Relaxed surfaces of SrMg9Ga3 (C2/m)

Miller indices refer to the conventional cell with roughly a = 5.8 Å, b = 14.3 Å, c = 7.6 Å, beta = 110.8°. A slab's termination, or an adsorbate's site, needn't be the most stable one. Unless it was free, the lattice is the bulk crystal's, which may come from another functional.

A (010) slab (6 Ga, 18 Mg and 2 Sr atoms), relaxed in RPBE with the first 18 atoms held:
26
Lattice="5.8713 0 0 3.0188 7.209 0 0 0 28.2454" pbc="T T F"
Mg 4.445 3.604 6.311
Sr 0 0 6.532
Ga 1.509 3.604 6.57
Mg 2.94 1.556 8.039
Mg 5.951 5.653 8.039
Mg 5.898 2.512 9.008
Mg 2.992 4.697 9.008
Ga 1.468 0 10.062
Ga 4.403 0 10.062
Mg 2.948 2.509 11.098
Mg 5.942 4.7 11.098
Mg 5.859 1.546 12.072
Mg 3.031 5.663 12.072
Sr 2.936 0 13.673
Mg 1.509 3.604 13.673
Ga 4.445 3.604 13.673
Mg 5.859 1.546 15.275
Mg 3.031 5.663 15.275
Mg 2.96 2.541 16.26
Mg 5.93 4.668 16.26
Ga 1.474 0.008 17.289
Ga 7.417 7.201 17.289
Mg 5.839 2.439 18.39
Mg 3.051 4.77 18.39
Mg 2.921 1.638 19.247
Mg 5.969 5.571 19.247

A (010) slab with H added as an adsorbate (6 Ga, 1 H, 18 Mg and 2 Sr atoms), relaxed in RPBE with the first 19 atoms held:
27
Lattice="5.8713 0 0 -2.8525 7.209 0 0 0 28.2454" pbc="T T F"
Mg 2.926 1.638 6.499
Mg 0.093 5.571 6.499
Mg -0.028 2.452 7.371
Mg 3.047 4.757 7.371
Ga 1.468 0.005 8.451
Ga 1.551 7.204 8.451
Mg 2.948 2.509 9.497
Mg 0.071 4.7 9.497
Mg -0.012 1.546 10.471
Mg 3.031 5.663 10.471
Sr 2.936 0 12.072
Ga -1.426 3.604 12.072
Mg 1.509 3.604 12.072
Mg -0.012 1.546 13.673
Mg 3.031 5.663 13.673
Mg 2.948 2.509 14.647
Mg 0.071 4.7 14.647
Ga 1.468 0 15.684
Ga 4.403 0 15.684
Mg -0.015 2.513 16.76
Mg 2.979 4.695 16.76
Mg 2.903 1.538 17.753
Mg 0.053 5.667 17.758
H 3.177 0.002 18.986
Sr 5.713 0.004 19.225
Ga 1.466 3.577 19.178
Mg 4.399 3.63 19.459

A (010) slab with H added as an adsorbate (6 Ga, 1 H, 18 Mg and 2 Sr atoms), relaxed in RPBE with the first 19 atoms held:
27
Lattice="5.8713 0 0 -2.8525 7.209 0 0 0 28.2454" pbc="T T F"
Mg 2.926 1.638 6.499
Mg 0.093 5.571 6.499
Mg -0.028 2.452 7.371
Mg 3.047 4.757 7.371
Ga 1.468 0.005 8.451
Ga 1.551 7.204 8.451
Mg 2.948 2.509 9.497
Mg 0.071 4.7 9.497
Mg -0.012 1.546 10.471
Mg 3.031 5.663 10.471
Sr 2.936 0 12.072
Ga -1.426 3.604 12.072
Mg 1.509 3.604 12.072
Mg -0.012 1.546 13.673
Mg 3.031 5.663 13.673
Mg 2.948 2.509 14.647
Mg 0.071 4.7 14.647
Ga 1.468 0 15.684
Ga 4.403 0 15.684
Mg 0.013 2.515 16.758
Mg 3.006 4.694 16.758
Mg 2.934 1.541 17.752
Mg 0.085 5.668 17.752
H 2.936 0 19.007
Sr 0 0 19.212
Ga 1.509 3.604 19.175
Mg -1.426 3.604 19.457

A (010) slab with H added as an adsorbate (6 Ga, 1 H, 18 Mg and 2 Sr atoms), relaxed in RPBE with the first 18 atoms held:
27
Lattice="5.8713 0 0 -2.8525 7.209 0 0 0 28.2454" pbc="T T F"
Mg -1.426 3.604 6.311
Sr 0 0 6.532
Ga 1.509 3.604 6.57
Mg 2.94 1.556 8.039
Mg 0.079 5.653 8.039
Mg 0.027 2.512 9.008
Mg 2.992 4.697 9.008
Ga 1.468 0 10.062
Ga 4.403 0 10.062
Mg 2.948 2.509 11.098
Mg 0.071 4.7 11.098
Mg -0.012 1.546 12.072
Mg 3.031 5.663 12.072
Sr 2.936 0 13.673
Ga -1.426 3.604 13.673
Mg 1.509 3.604 13.673
Mg -0.012 1.546 15.275
Mg 3.031 5.663 15.275
Mg 2.957 2.53 16.285
Mg 0.062 4.679 16.285
Ga 4.38 0.005 17.24
Ga -1.361 7.204 17.24
Mg -0.032 2.49 18.384
Mg 3.051 4.719 18.384
Mg 2.935 1.516 19.365
Mg 0.084 5.693 19.365
H 2.936 0 20.529

A (021) slab (6 Ga, 18 Mg and 2 Sr atoms), relaxed in RPBE with the first 12 atoms held:
26
Lattice="5.8713 0 0 0.0831 10.2052 0 0 0 24.1408" pbc="T T F"
Mg 5.859 5.071 9.969
Ga 1.468 2.556 10.295
Ga 4.403 2.556 10.295
Mg 1.509 7.659 10.295
Ga 4.445 7.659 10.295
Mg 2.948 0.042 10.621
Mg 2.948 5.062 11.338
Sr 0 0 12.846
Mg 2.924 2.225 12.809
Mg 5.883 3.595 12.803
Mg 0.071 6.61 12.89
Mg 3.031 7.98 12.883
Mg 5.868 7.284 7.593
Mg 5.885 2.945 7.665
Sr 2.948 5.098 7.785
Mg 3.034 8.685 7.773
Mg 2.944 1.572 7.869
Mg 5.849 0.047 8.969
Mg 3.015 5.174 14.556
Mg 2.99 10.119 15.194
Ga 1.387 2.502 15.308
Ga 1.482 7.649 15.324
Ga 4.529 7.637 15.363
Mg 4.387 2.537 15.597
Mg 0.115 5.156 15.754
Mg 5.941 10.032 16.293

A (021) slab (6 Ga, 18 Mg and 2 Sr atoms), relaxed in RPBE with the first 14 atoms held:
26
Lattice="5.8713 0 0 0.0831 10.2052 0 0 0 24.1408" pbc="T T F"
Mg 5.941 10.032 6.598
Mg 0.115 5.156 7.137
Mg 4.387 2.537 7.294
Ga 4.529 7.637 7.528
Ga 1.387 2.502 7.583
Ga 1.482 7.649 7.567
Mg 2.99 10.119 7.697
Mg 3.015 5.174 8.335
Sr 0 0 10.045
Mg 0.071 6.61 10.001
Mg 3.031 7.98 10.007
Mg 2.924 2.225 10.082
Mg 5.883 3.595 10.088
Mg 2.948 5.062 11.553
Mg 2.977 0.056 12.296
Ga 1.459 2.568 12.605
Ga 4.451 2.56 12.585
Ga 4.46 7.637 12.557
Mg 1.49 7.677 12.636
Mg 5.864 5.066 12.935
Mg 5.866 0.06 13.944
Mg 2.963 1.594 15.02
Sr 2.95 5.113 15.109
Mg 3.055 8.699 15.12
Mg 0.024 2.958 15.252
Mg 5.862 7.292 15.314

A (021) slab with H added as an adsorbate (6 Ga, 1 H, 18 Mg and 2 Sr atoms), relaxed in RPBE with the first 14 atoms held:
27
Lattice="5.8713 0 0 0.0831 10.2052 0 0 0 24.1408" pbc="T T F"
Mg 5.941 10.032 6.598
Mg 0.115 5.156 7.137
Mg 4.387 2.537 7.294
Ga 4.529 7.637 7.528
Ga 1.387 2.502 7.583
Ga 1.482 7.649 7.567
Mg 2.99 10.119 7.697
Mg 3.015 5.174 8.335
Sr 0 0 10.045
Mg 0.071 6.61 10.001
Mg 3.031 7.98 10.007
Mg 2.924 2.225 10.082
Mg 5.883 3.595 10.088
Mg 2.948 5.062 11.553
Mg 2.994 0.036 12.298
Ga 4.434 7.63 12.536
Ga 1.47 2.539 12.626
Ga 4.457 2.545 12.584
Mg 1.47 7.681 12.605
Mg 5.872 5.056 12.907
Mg 5.867 0.058 13.926
Mg 3 1.56 15.067
Sr 2.991 5.152 15.101
Mg 2.989 8.681 15.064
Mg 5.86 7.23 15.201
Mg 0.061 2.977 15.275
H 4.071 7.286 16.004

A (021) slab with H added as an adsorbate (6 Ga, 1 H, 18 Mg and 2 Sr atoms), relaxed in RPBE with the first 14 atoms held:
27
Lattice="5.8713 0 0 0.0831 10.2052 0 0 0 24.1408" pbc="T T F"
Mg 5.941 10.032 6.598
Mg 0.115 5.156 7.137
Mg 4.387 2.537 7.294
Ga 4.529 7.637 7.528
Ga 1.387 2.502 7.583
Ga 1.482 7.649 7.567
Mg 2.99 10.119 7.697
Mg 3.015 5.174 8.335
Sr 0 0 10.045
Mg 0.071 6.61 10.001
Mg 3.031 7.98 10.007
Mg 2.924 2.225 10.082
Mg 5.883 3.595 10.088
Mg 2.948 5.062 11.553
Mg 2.964 0.01 12.31
Ga 1.445 2.5 12.557
Ga 4.426 2.536 12.633
Mg 1.502 7.636 12.629
Ga 4.48 7.629 12.56
Mg 5.877 5.056 12.92
Mg 5.943 10.173 13.939
Mg 3.045 1.511 15.057
Sr 2.959 5.02 15.106
Mg 3.048 8.624 15.117
Mg 0.129 2.935 15.199
Mg 5.861 7.196 15.293
H 1.96 2.88 15.998

A (110) slab (6 Ga, 18 Mg and 2 Sr atoms), relaxed in RPBE with the first 12 atoms held:
26
Lattice="7.7971 0 0 -1.074 7.6781 0 0 0 24.1844" pbc="T T F"
Mg 6.349 5.079 10.245
Mg 2.584 0.727 10.334
Ga 0.568 2.903 10.29
Ga 3.93 6.742 10.29
Mg 5.416 2.018 11.059
Mg 1.519 5.495 11.377
Sr 0 0 12.843
Ga 3.899 0 12.843
Mg -0.537 3.839 12.843
Mg 4.333 4.993 12.807
Mg 2.39 2.685 12.88
Mg 5.204 2.184 14.309
Mg 1.694 2.062 7.577
Ga 4.86 5.721 7.715
Sr 1.194 5.778 7.729
Mg 4.578 0.763 7.925
Mg 6.434 3.164 7.916
Mg 7.42 0.298 9.071
Mg 3.495 3.791 9.563
Mg 1.298 5.716 14.623
Ga 6.081 4.939 15.255
Ga 2.649 1.053 15.401
Mg 3.986 6.96 15.506
Mg 0.333 2.808 15.62
Mg 3.347 3.873 15.901
Mg -0.82 7.462 16.298

A (110) slab (6 Ga, 18 Mg and 2 Sr atoms), relaxed in RPBE with the first 18 atoms held:
26
Lattice="7.7971 0 0 -1.074 7.6781 0 0 0 24.1844" pbc="T T F"
Mg 1.694 2.062 6.327
Ga 4.86 5.721 6.465
Sr 1.194 5.778 6.479
Mg 4.578 0.763 6.675
Mg 6.434 3.164 6.666
Mg 7.42 0.298 7.821
Mg 3.495 3.791 8.313
Ga 0.568 2.903 9.04
Mg 6.349 5.079 8.995
Ga 3.93 6.742 9.04
Mg 2.584 0.727 9.084
Mg 5.416 2.018 9.809
Mg 1.519 5.495 10.127
Sr 0 0 11.593
Ga 3.899 0 11.593
Mg 2.39 2.685 11.63
Mg -0.537 3.839 11.593
Mg 4.333 4.993 11.557
Mg 5.305 2.081 13.175
Mg 1.301 5.702 13.377
Ga 6.101 4.911 14.012
Ga 2.671 1.019 14.141
Mg 3.986 6.893 14.268
Mg 0.385 2.806 14.367
Mg 3.374 3.836 14.624
Mg -0.84 7.471 15.032

A (110) slab with H added as an adsorbate (6 Ga, 1 H, 18 Mg and 2 Sr atoms), relaxed in RPBE with the first 14 atoms held:
27
Lattice="-1.074 7.6781 0 -7.7971 0 0 0 0 24.1844" pbc="T T F"
Mg -8.617 7.462 6.636
Mg -4.45 3.873 7.034
Mg -7.464 2.808 7.314
Mg -3.811 6.96 7.429
Ga -5.148 1.053 7.534
Ga -1.717 4.939 7.679
Mg -6.499 5.716 8.312
Mg -2.593 2.184 8.625
Ga -3.899 0 10.091
Sr 0 0 10.091
Mg -5.407 2.685 10.055
Mg -0.537 3.839 10.091
Mg -3.464 4.993 10.127
Mg -6.278 5.495 11.557
Mg -2.368 1.981 11.891
Mg -5.256 0.714 12.644
Ga -7.209 2.87 12.604
Ga -3.868 6.735 12.648
Mg -1.428 5.146 12.714
Mg -4.281 3.781 13.349
Mg -0.395 0.318 13.919
Mg -3.204 0.854 15.051
Mg -1.274 3.21 15.078
Ga -2.998 5.701 15.234
Sr -6.573 5.751 15.241
Mg -6.097 2.107 15.35
H -7.307 3.515 16.105
